Relaxed structures from a DFT study of C on Si's site near the interface of SiO2 on the polar faces of 4H-SiC

They can include metastable forms and reference structures, such as a clean host or a free molecule. Learned potentials proposed many of the starting structures, and made any amorphous part.

A periodic cell (C183H16O126Si239, charge +1, net moment 1 μB), relaxed in HSE06:
564
Lattice="10.6704 11.089 0 -11.524 11.089 0 -0.8096 0.6209 25.9901" pbc="T T T"
C 4.057 4.634 0.515
C 3.63 15.723 0.515
C 3.166 7.626 0.639
C 2.737 18.714 0.637
C 0.968 5.302 0.736
C -4.945 6.864 0.715
C 6.152 6.864 0.716
C -2.825 9.033 0.715
C 8.27 9.033 0.715
C -3.562 12.136 0.747
C 7.535 12.137 0.747
C -6.589 12.722 0.659
C 4.507 12.723 0.664
C 0.541 16.389 0.737
C 1.885 2.381 0.776
C -1.084 3.053 0.806
C -1.914 6.07 0.817
C 0.182 8.292 0.819
C -5.794 9.818 0.793
C 5.304 9.819 0.796
C -8.781 10.561 0.774
C 2.317 10.563 0.775
C -0.674 11.204 0.782
C 10.422 11.204 0.783
C 1.459 13.471 0.778
C -1.511 14.141 0.806
C -4.494 14.98 0.793
C 6.604 14.981 0.793
C -2.341 17.158 0.816
C -0.247 19.38 0.819
Si 2.75 5.853 1.18
Si -7.897 13.986 1.242
Si 3.199 13.988 1.245
Si 2.322 16.941 1.181
Si -6.225 8.087 1.341
Si 4.873 8.087 1.343
Si -4.065 10.328 1.283
Si 7.032 10.328 1.284
Si -5.791 16.219 1.304
Si 5.306 16.22 1.303
Si 0.606 3.581 1.397
Si -2.362 4.322 1.401
Si -0.227 6.587 1.447
Si -3.246 7.324 1.358
Si 1.894 8.82 1.355
Si -1.117 9.502 1.389
Si -7.064 11.044 1.372
Si 4.033 11.045 1.375
Si -10.066 11.751 1.394
Si 1.031 11.752 1.395
Si -4.929 13.265 1.363
Si 6.168 13.267 1.364
Si 0.178 14.669 1.4
Si -2.788 15.41 1.401
Si -0.655 17.674 1.448
Si -3.673 18.411 1.358
Si 1.465 19.909 1.355
Si -1.545 20.59 1.389
Si -1.892 12.455 1.512
Si 9.205 12.456 1.511
C 2.75 5.845 3.133
C 2.321 16.933 3.134
C -3.224 7.321 3.241
C -6.223 8.074 3.225
C 4.876 8.075 3.227
C 1.905 8.807 3.243
C -4.065 10.314 3.201
C 7.032 10.315 3.203
C -4.931 13.241 3.248
C 6.166 13.243 3.249
C -7.905 13.988 3.17
C 3.192 13.989 3.173
C -5.798 16.202 3.205
C 5.298 16.203 3.204
C -3.65 18.41 3.242
C 1.475 19.895 3.243
C 0.619 3.611 3.274
C -2.363 4.36 3.273
C -0.222 6.574 3.3
C -1.099 9.523 3.27
C -7.064 11.037 3.251
C 4.034 11.038 3.253
C -10.057 11.757 3.273
C 1.041 11.758 3.275
C -1.923 12.478 3.346
C 9.174 12.479 3.345
C 0.19 14.699 3.277
C -2.79 15.448 3.274
C -0.651 17.661 3.301
C -1.528 20.611 3.271
Si 2.341 4.128 3.826
Si 4.446 6.343 3.828
Si -4.509 8.573 3.839
Si 6.59 8.574 3.84
Si -6.216 14.476 3.847
Si 4.88 14.48 3.848
Si 1.913 15.217 3.828
Si 4.017 17.433 3.828
Si 0.21 1.898 3.926
Si -0.653 4.847 3.897
Si -3.663 5.598 3.858
Si 1.497 7.074 3.856
Si -1.518 7.806 3.893
Si -7.494 9.308 3.871
Si 3.605 9.309 3.872
Si 0.617 10.027 3.888
Si -2.373 10.751 3.906
Si 8.724 10.752 3.905
Si -5.355 11.518 3.867
Si 5.742 11.521 3.867
Si -8.341 12.269 3.861
Si 2.757 12.27 3.864
Si -0.218 12.985 3.93
Si -3.228 13.723 3.897
Si 7.87 13.726 3.894
Si -1.081 15.934 3.9
Si -4.089 16.685 3.86
Si 1.067 18.162 3.858
Si -1.945 18.894 3.894
Si 0.188 21.116 3.887
C 2.344 4.128 5.737
C -3.659 5.6 5.75
C 4.453 6.347 5.734
C -4.511 8.567 5.739
C 6.589 8.569 5.742
C -6.213 14.469 5.747
C 4.883 14.475 5.748
C 1.915 15.217 5.74
C 4.021 17.435 5.732
C 0.201 1.9 5.799
C -0.655 4.853 5.775
C 1.494 7.076 5.752
C -1.514 7.81 5.775
C -7.495 9.305 5.765
C 3.608 9.307 5.767
C 0.622 10.031 5.783
C -2.375 10.755 5.786
C 8.722 10.758 5.787
C -5.357 11.505 5.759
C 5.742 11.51 5.761
C -8.342 12.262 5.764
C 2.758 12.264 5.769
C -0.226 12.987 5.804
C -3.229 13.722 5.778
C 7.868 13.726 5.775
C -1.084 15.94 5.779
C -4.084 16.687 5.753
C 1.062 18.163 5.755
C -1.943 18.898 5.778
C 0.189 21.119 5.783
Si 0.641 3.632 6.379
Si -2.371 4.367 6.37
Si 2.763 5.847 6.383
Si -0.216 6.582 6.371
Si -3.235 7.331 6.362
Si -6.217 8.069 6.371
Si 4.884 8.071 6.372
Si 1.909 8.799 6.392
Si -1.087 9.533 6.402
Si -4.084 10.278 6.397
Si 7.014 10.281 6.394
Si -7.063 11.026 6.391
Si 4.038 11.028 6.393
Si -10.044 11.759 6.403
Si 1.055 11.758 6.407
Si -1.946 12.484 6.388
Si 9.152 12.49 6.381
Si -4.941 13.225 6.378
Si 6.156 13.234 6.373
Si -7.913 13.981 6.386
Si 3.184 13.985 6.388
Si 0.212 14.719 6.384
Si -2.799 15.451 6.377
Si -5.797 16.199 6.358
Si 5.299 16.206 6.359
Si 2.332 16.935 6.386
Si -0.647 17.668 6.376
Si -3.661 18.419 6.364
Si 1.476 19.887 6.392
Si -1.519 20.621 6.403
C -2.366 4.366 8.25
C -0.209 6.588 8.247
C -3.237 7.338 8.238
C -5.8 16.197 8.24
C 5.295 16.209 8.243
C -3.667 18.428 8.245
C 0.647 3.633 8.257
C 2.762 5.846 8.283
C -6.216 8.068 8.267
C 4.891 8.07 8.273
C -9.198 8.798 8.284
C 1.914 8.799 8.286
C -1.082 9.537 8.287
C -4.084 10.28 8.289
C 7.014 10.291 8.294
C -7.067 11.02 8.289
C 4.041 11.024 8.297
C -10.048 11.76 8.294
C 1.057 11.761 8.298
C -1.946 12.48 8.26
C 9.152 12.489 8.254
C -4.945 13.212 8.26
C 6.152 13.228 8.258
C -7.913 13.972 8.285
C 3.186 13.98 8.289
C 0.217 14.72 8.262
C -2.796 15.449 8.257
C 2.326 16.934 8.285
C -0.648 17.673 8.256
C -1.523 20.626 8.295
Si -1.055 3.117 8.841
Si -1.932 6.125 8.821
Si -1.484 14.194 8.849
Si -4.535 14.941 8.832
Si 6.564 14.961 8.828
Si -2.371 17.206 8.833
Si 1.055 5.351 8.907
Si -4.935 6.84 8.886
Si -7.914 7.569 8.918
Si 3.196 7.567 8.92
Si 0.205 8.305 8.903
Si -2.798 9.05 8.903
Si -5.79 9.786 8.921
Si 5.315 9.788 8.923
Si -8.769 10.523 8.916
Si 2.336 10.525 8.917
Si -11.764 11.271 8.902
Si -0.661 11.268 8.909
Si -3.649 12.005 8.915
Si 7.449 12.027 8.893
Si -6.643 12.738 8.938
Si 4.455 12.749 8.936
Si -9.616 13.491 8.921
Si 1.483 13.494 8.925
Si -7.492 15.693 8.913
Si 3.603 15.704 8.918
Si 0.62 16.438 8.915
Si -5.363 17.912 8.878
Si -0.235 19.391 8.904
Si -3.238 20.139 8.906
C -1.043 3.108 10.703
C -1.929 6.132 10.669
C -1.471 14.18 10.708
C -4.545 14.922 10.681
C 6.555 14.958 10.679
C -2.386 17.216 10.689
C 1.056 5.346 10.814
C -4.933 6.841 10.782
C -7.915 7.572 10.826
C 3.217 7.567 10.831
C 0.214 8.298 10.796
C -2.792 9.048 10.797
C -5.789 9.785 10.825
C -8.779 10.522 10.805
C 2.343 10.524 10.808
C -11.777 11.278 10.796
C -0.658 11.274 10.8
C -3.641 12.006 10.825
C 7.454 12.044 10.807
C -9.622 13.495 10.828
C 1.483 13.502 10.832
C -7.491 15.686 10.818
C 3.605 15.706 10.826
C 0.611 16.436 10.826
C -5.366 17.894 10.765
C -0.253 19.386 10.797
C -3.258 20.144 10.834
C 5.331 9.787 10.861
C -6.648 12.732 10.867
C 4.457 12.746 10.869
Si -2.363 4.371 11.084
Si -2.8 15.433 11.089
Si -1.502 1.448 11.435
Si 0.607 3.628 11.45
Si -5.333 5.11 11.383
Si 2.769 5.837 11.446
Si -0.249 6.567 11.393
Si -3.213 7.307 11.383
Si -9.217 8.8 11.421
Si 1.922 8.795 11.423
Si -1.07 9.542 11.396
Si -4.074 10.276 11.438
Si 7.026 10.335 11.369
Si -10.059 11.763 11.403
Si 1.055 11.764 11.405
Si -4.92 13.238 11.448
Si 6.174 13.287 11.43
Si -5.76 16.154 11.381
Si -0.708 17.65 11.4
Si -3.689 18.375 11.402
Si -1.525 20.637 11.384
Si 4.937 8.031 11.472
Si -6.203 8.066 11.463
Si -7.08 10.992 11.477
Si 4.03 11.004 11.475
Si -1.932 12.509 11.452
Si -7.928 13.979 11.497
Si 3.171 13.999 11.499
Si 0.172 14.711 11.458
Si 2.323 16.938 11.456
C -2.356 4.357 12.808
C -2.792 15.393 12.811
O 7.079 10.634 13.177
C -5.287 5.103 13.261
C 2.784 5.841 13.346
C -0.271 6.538 13.294
C -3.192 7.276 13.276
C 1.954 8.784 13.299
C -1.048 9.55 13.265
C -4.069 10.269 13.326
C -10.075 11.755 13.26
C 1.081 11.756 13.262
C -5.721 16.108 13.26
C -0.782 17.627 13.297
C -3.775 18.316 13.316
C 1.406 19.884 13.297
C -1.596 20.649 13.253
C -1.524 1.475 13.422
C 0.558 3.628 13.401
C 5.072 7.965 13.406
C -6.193 8.061 13.402
C -7.089 10.966 13.398
C 4.088 10.96 13.401
C -1.926 12.523 13.428
C -4.904 13.234 13.379
C 6.198 13.312 13.367
C 0.131 14.711 13.41
C 2.329 16.954 13.36
C -7.957 13.986 13.46
C 3.16 14.011 13.463
Si -0.899 4.807 13.838
Si -3.461 5.455 13.784
Si -1.492 7.814 13.843
Si -1.353 15.864 13.845
Si -3.915 16.455 13.788
Si -2.038 18.89 13.84
Si -2.738 2.917 13.873
Si 4.552 6.228 13.914
Si -6.563 6.311 13.917
Si 1.443 7.066 13.892
Si 0.663 10.03 13.883
Si -2.352 10.759 13.928
Si 8.726 10.827 13.898
Si 5.742 11.614 13.939
Si -3.168 13.934 13.871
Si 0.943 18.16 13.899
Si 0.142 21.133 13.886
Si 0.225 1.884 13.99
Si 2.242 4.183 14.04
C 6.529 7.968 14.009
Si -4.437 8.524 13.958
Si -7.568 9.211 14.033
Si -5.358 11.494 13.966
Si -8.379 12.213 13.956
Si 2.758 12.229 13.963
Si -0.187 12.95 13.992
Si -6.186 14.455 13.961
Si 4.912 14.539 13.955
Si 1.808 15.287 14.044
Si 3.664 9.164 14.057
C -2.377 4.424 15.127
C -2.822 15.458 15.13
C 6.798 8.442 15.219
H 1.283 7.137 15.339
H 0.785 18.221 15.347
O 4.732 6.091 15.542
O -6.315 6.17 15.541
O -1.557 7.932 15.472
O -10.504 10.22 15.527
O 0.703 10.196 15.525
O 8.53 10.506 15.477
O 5.769 11.487 15.531
O -2.04 19.048 15.463
O 0.42 1.668 15.647
O -4.106 8.552 15.586
O -7.802 8.935 15.646
O -2.353 10.496 15.556
O -5.472 11.509 15.58
O -8.592 12.079 15.582
O 2.555 12.092 15.588
O 0.028 12.73 15.647
O -6.02 14.673 15.589
O 5.091 14.732 15.583
O 1.978 4.472 15.651
O 3.382 8.904 15.662
O 1.557 15.567 15.658
Si -2.611 8.989 16.124
Si -3.171 20.058 16.057
H -2.396 4.461 16.212
Si -10.019 11.626 16.217
Si 1.124 11.616 16.216
H -2.844 15.495 16.215
Si -6.363 15.953 16.518
Si 4.755 16.019 16.512
H -0.665 1.827 17.121
Si 2.387 5.107 17.096
O 2.432 6.723 17.093
Si -8.037 8.243 17.111
Si 3.08 8.21 17.12
Si -5.313 11.825 17.144
Si 5.824 11.796 17.125
H -1.122 12.844 17.086
Si 1.966 16.224 17.092
O 1.999 17.838 17.078
O -4.077 12.845 17.312
O 7.047 12.819 17.324
O -7.666 15.611 17.406
O 3.45 15.666 17.39
O -4.829 5.297 17.64
O -5.275 16.344 17.637
O -2.898 20.032 17.625
O -2.351 8.929 17.689
O -6.644 12.547 17.737
O 4.479 12.513 17.683
O 4.526 8.132 17.821
O -6.578 8.185 17.788
O 6.046 10.343 17.812
O -9.883 11.491 17.812
O 1.237 11.479 17.814
O -5.043 10.396 17.867
O -1.511 12.615 17.938
O -1.066 1.549 17.953
O -9.032 9.097 18.058
O 2.088 9.084 18.05
O 1.492 4.56 18.325
O 1.082 15.674 18.326
Si -2.92 13.234 18.371
Si 8.188 13.235 18.393
O -2.395 3.768 18.497
O -2.808 14.858 18.473
Si -5.532 9.058 18.641
O -2.158 6.467 18.712
Si 5.562 9.034 18.651
O -2.583 17.565 18.665
Si -2.718 7.974 18.935
Si -9.621 10.323 18.937
Si 1.478 10.301 18.932
Si -3.156 19.066 18.897
O -4.329 8.057 19.036
Si -6.973 13.295 19.141
Si 4.137 13.283 19.082
O -4.763 19.129 19.065
Si -5.22 5.016 19.23
O 2.583 13.692 19.23
Si -5.645 16.112 19.241
O -8.533 13.681 19.288
O 5.086 14.539 19.335
O -6.042 14.562 19.413
Si -2.819 16.153 19.448
Si -2.409 5.058 19.483
O 0.067 9.998 19.643
Si 1.474 14.785 19.64
Si 1.882 3.695 19.656
H -6.69 17.011 19.72
H 4.384 16.972 19.72
O -0.359 21.127 19.655
O 7.753 12.535 19.781
O -3.353 12.551 19.771
O -6.244 9.536 19.993
O 4.861 9.553 19.988
O -3.886 5.207 20.125
O -4.29 16.306 20.104
O 0.53 2.989 20.196
O 2.507 10.647 20.153
O -8.582 10.659 20.151
O 4.54 12.234 20.229
O 0.124 14.073 20.177
O -2.465 19.69 20.196
O -2.058 8.587 20.259
O -6.551 12.236 20.274
O -1.317 4.829 20.64
O -1.717 15.928 20.599
Si -7.035 10.756 20.669
Si 4.054 10.766 20.659
Si -1.009 9.68 20.808
Si -1.437 20.77 20.802
O 2.43 4.653 20.872
O 2.024 15.726 20.868
Si -0.513 3.583 21.296
O -1.848 10.974 21.294
O 9.232 10.954 21.315
Si 8.247 12.24 21.286
Si -2.848 12.251 21.27
Si -0.928 14.676 21.267
O -1.55 2.442 21.739
O -1.975 13.547 21.718
O 1.055 6.692 21.765
O 0.64 17.773 21.756
O -0.24 9.008 22.064
O -0.678 20.075 22.05
Si 1.654 5.24 22.176
O -6.572 10.679 22.219
O 4.511 10.703 22.209
O -4.169 12.025 22.201
O 6.918 12.026 22.205
Si 1.239 16.321 22.166
O 0.413 4.211 22.487
O -0.008 15.298 22.466
Si 0.198 7.632 22.765
Si -0.225 18.707 22.755
Si -5.468 11.53 23.063
Si 5.621 11.531 23.067
O -1.12 6.789 23.225
O -1.541 17.863 23.219
O 2.535 5.49 23.511
O 2.111 16.57 23.506
O -6.299 12.659 23.837
O 4.798 12.657 23.85
O 1.15 7.923 24.047
O 0.723 19.006 24.038
O -2.266 4.464 24.132
O -2.694 15.551 24.133
O -7.401 14.789 24.246
O 3.704 14.79 24.25
O -1.34 2.036 24.343
O -6.025 5.999 24.328
O -7.165 8.189 24.288
O 3.935 8.191 24.289
O -4.424 8.252 24.307
O 6.161 10.646 24.292
O -4.927 10.658 24.298
O -1.771 13.122 24.338
O -6.452 17.086 24.329
O -4.847 19.335 24.309
O -8.723 10.118 24.352
O 2.38 10.121 24.355
O -2.384 10.378 24.362
O -11.1 11.254 24.355
O 0 11.255 24.356
O -8.894 12.672 24.386
O 2.202 12.676 24.389
O -2.817 21.472 24.362
Si -1.505 5.879 24.495
Si -1.929 16.963 24.495
Si -7.846 16.263 24.617
Si 3.253 16.263 24.617
Si -5.783 7.519 24.838
Si 5.315 7.517 24.839
Si -8.662 8.564 24.776
Si 2.439 8.567 24.779
Si 7.312 9.677 24.85
Si -7.44 13.292 24.762
Si 3.656 13.294 24.769
Si -3.783 9.678 24.85
Si -9.6 11.325 24.922
Si 1.499 11.328 24.924
Si -1.466 11.632 24.909
Si 9.63 11.633 24.911
Si -2.301 3.125 25.073
Si -2.728 14.211 25.072
O -0.098 5.668 25.315
O -0.523 16.753 25.317
O -2.54 6.768 25.376
O -4.078 13.234 25.363
O 7.021 13.233 25.363
O -2.961 17.857 25.376
H 0.993 3.009 25.672
H -0.647 8.868 25.715
H -6.632 10.45 25.691
H 4.464 10.451 25.694
H 0.566 14.1 25.674
H -5.274 15.588 25.689
H 5.823 15.588 25.689
H -1.077 19.955 25.715
